Relaxed point defects in HgBe4Te5 (I-4)

Each is one defect in a periodic cell, named by the atoms that it adds and removes. Nearby atoms may have rearranged, and its site needn't be the most stable one. Unless it was free, the lattice is the bulk crystal's, which may come from another functional.

One interstitial H atom (Be20HHg5Te25, charge +1), loosely relaxed in r2SCAN:
51
Lattice="0 9.1942 -5.8509 9.1942 0 -5.8509 -4.5971 -4.5971 -8.7763" pbc="T T T"
Be 1.754 3.68 -17.562
Te 3.547 2.52 -16.291
Te 0.001 4.598 -16.058
Hg 4.065 4.863 -15.005
Hg 4.598 -4.584 -14.594
Be 2.797 0.908 -14.589
Be -0.909 2.825 -14.586
H 5.575 4.122 -13.798
Te 1.02 2.014 -13.32
Te 4.589 0.012 -13.143
Te -2.587 3.57 -12.954
Te 2.59 -3.571 -12.943
Te 2.533 5.648 -12.895
Te 6.777 3.489 -12.799
Be 3.673 -1.749 -11.679
Hg 0.002 -0.003 -11.684
Be -3.643 1.792 -11.66
Be 1.776 3.655 -11.673
Be -1.76 5.488 -11.696
Be 3.696 7.443 -11.653
Be 5.486 1.71 -11.593
Be 7.472 5.582 -11.618
Te -3.568 -2.586 -10.386
Te 5.661 -2.529 -10.438
Te 3.577 2.588 -10.38
Te 5.607 6.593 -10.401
Te 0.005 4.592 -10.196
Te 2.003 -1.024 -10.02
Te -2.001 1.029 -10.01
Te 7.203 1.014 -9.998
Be -2.821 -0.908 -8.756
Be 2.834 0.903 -8.757
Be -0.829 2.779 -8.766
Be 0.874 -2.796 -8.734
Be 6.383 -0.907 -8.721
Be 8.291 2.822 -8.71
Hg 4.6 4.597 -8.724
Be 0.933 6.372 -8.724
Te -1.041 -2.001 -7.459
Te 1.054 1.995 -7.455
Te -1.011 7.175 -7.468
Te 4.601 0.004 -7.275
Te 6.609 3.563 -7.085
Te 2.593 5.622 -7.083
Hg 0.019 -0.017 -5.813
Be 5.511 1.781 -5.797
Be 1.805 3.685 -5.825
Te 3.577 2.579 -4.533
Te 0.025 4.592 -4.331
Te 2.017 -1.03 -4.16
Be 2.82 0.919 -2.897

One interstitial H atom (Be20HHg5Te25, charge -1), loosely relaxed in r2SCAN:
51
Lattice="0 9.1942 -5.8509 9.1942 0 -5.8509 -4.5971 -4.5971 -8.7763" pbc="T T T"
Be 1.777 3.699 -17.558
Te 3.568 2.571 -16.306
Te 0.008 4.606 -16.088
Be 2.811 0.906 -14.668
Hg 4.587 4.598 -14.686
Be -0.896 2.837 -14.613
Te 1.036 1.994 -13.368
Te 4.587 -0.018 -13.203
Te 2.614 -3.583 -12.995
Te -2.615 3.548 -13.009
Te 6.54 3.599 -12.952
Te 2.613 5.656 -13.004
Be 1.828 3.689 -11.784
Be -1.81 5.528 -11.8
Be 3.674 -1.769 -11.717
Be -3.682 1.712 -11.7
Be 5.511 1.753 -11.722
Be 7.311 5.536 -11.661
Be 3.663 7.488 -11.678
Hg -0.088 0.085 -11.621
Te -3.571 -2.617 -10.483
Te 5.62 -2.581 -10.471
Te 3.583 2.58 -10.455
Te 0 4.597 -10.415
Te 5.567 6.632 -10.381
Te 2.008 -1.017 -10.079
Te 7.199 1.009 -10.107
Te -2.077 1.061 -10.021
Be -2.834 -0.911 -8.888
Be 0.914 -2.8 -8.775
Be 6.358 -0.896 -8.83
Be 2.835 0.912 -8.81
Be 8.288 2.802 -8.81
Hg 4.581 4.587 -8.788
Be -0.527 3.515 -8.31
Be 0.529 5.657 -8.305
Te -1.038 -1.977 -7.544
H -0.01 4.59 -7.538
Te -1.137 7.183 -7.467
Te 1.12 1.981 -7.449
Te 4.609 0.018 -7.337
Te 6.622 3.553 -7.159
Te 2.636 5.59 -7.067
Hg 0.099 -0.073 -5.814
Be 5.538 1.78 -5.848
Be 1.884 3.636 -5.805
Te 3.665 2.603 -4.527
Te -0.015 4.576 -4.424
Te 2.05 -1.046 -4.169
Be 2.852 0.898 -3
Hg 0.026 -0.006 -0.063

One interstitial H atom (Be20HHg5Te25, atomic moments summing to 0.6 μB), relaxed in r2SCAN:
51
Lattice="0 9.1942 -5.8509 9.1942 0 -5.8509 -4.5971 -4.5971 -8.7763" pbc="T T T"
Hg 4.588 4.591 -20.458
Be 1.739 3.672 -17.583
Te 3.505 2.537 -16.332
Te -0.011 4.604 -16.069
Hg 4.276 4.764 -14.842
Be 2.793 0.938 -14.625
Be -0.918 2.834 -14.586
H 5.574 4.104 -13.786
Te 1.012 2.024 -13.326
Te 4.573 0.036 -13.157
Te 2.58 -3.573 -12.96
Te -2.59 3.586 -12.949
Te 2.471 5.673 -12.913
Te 6.915 3.411 -12.694
Be 3.67 -1.744 -11.702
Hg -0.014 0.022 -11.671
Be 1.761 3.69 -11.684
Be -1.78 5.528 -11.694
Be 3.653 7.423 -11.671
Be 5.523 1.72 -11.595
Be -3.663 1.81 -11.641
Be 7.479 5.528 -11.609
Te 5.634 -2.498 -10.473
Te -3.575 -2.583 -10.379
Te 3.577 2.591 -10.406
Te 5.589 6.589 -10.433
Te -0.013 4.593 -10.189
Te 2.003 -1.021 -10.04
Te 7.207 0.992 -9.968
Te -2.008 1.056 -9.994
Be 0.869 -2.787 -8.751
Be -2.835 -0.887 -8.756
Be 2.851 0.902 -8.772
Hg 4.598 4.597 -8.75
Be 6.381 -0.938 -8.731
Be -0.829 2.788 -8.717
Be 8.292 2.825 -8.713
Be 0.921 6.367 -8.722
Te -1.048 -1.983 -7.482
Te 1.089 1.983 -7.463
Te -1.023 7.149 -7.457
Te 4.601 -0.012 -7.28
Te 6.598 3.567 -7.093
Te 2.596 5.619 -7.087
Hg 0.001 -0.004 -5.817
Be 5.508 1.775 -5.812
Be 1.809 3.68 -5.823
Te 3.583 2.583 -4.529
Te 0.058 4.602 -4.307
Te 2.001 -1.027 -4.157
Be 2.807 0.919 -2.899
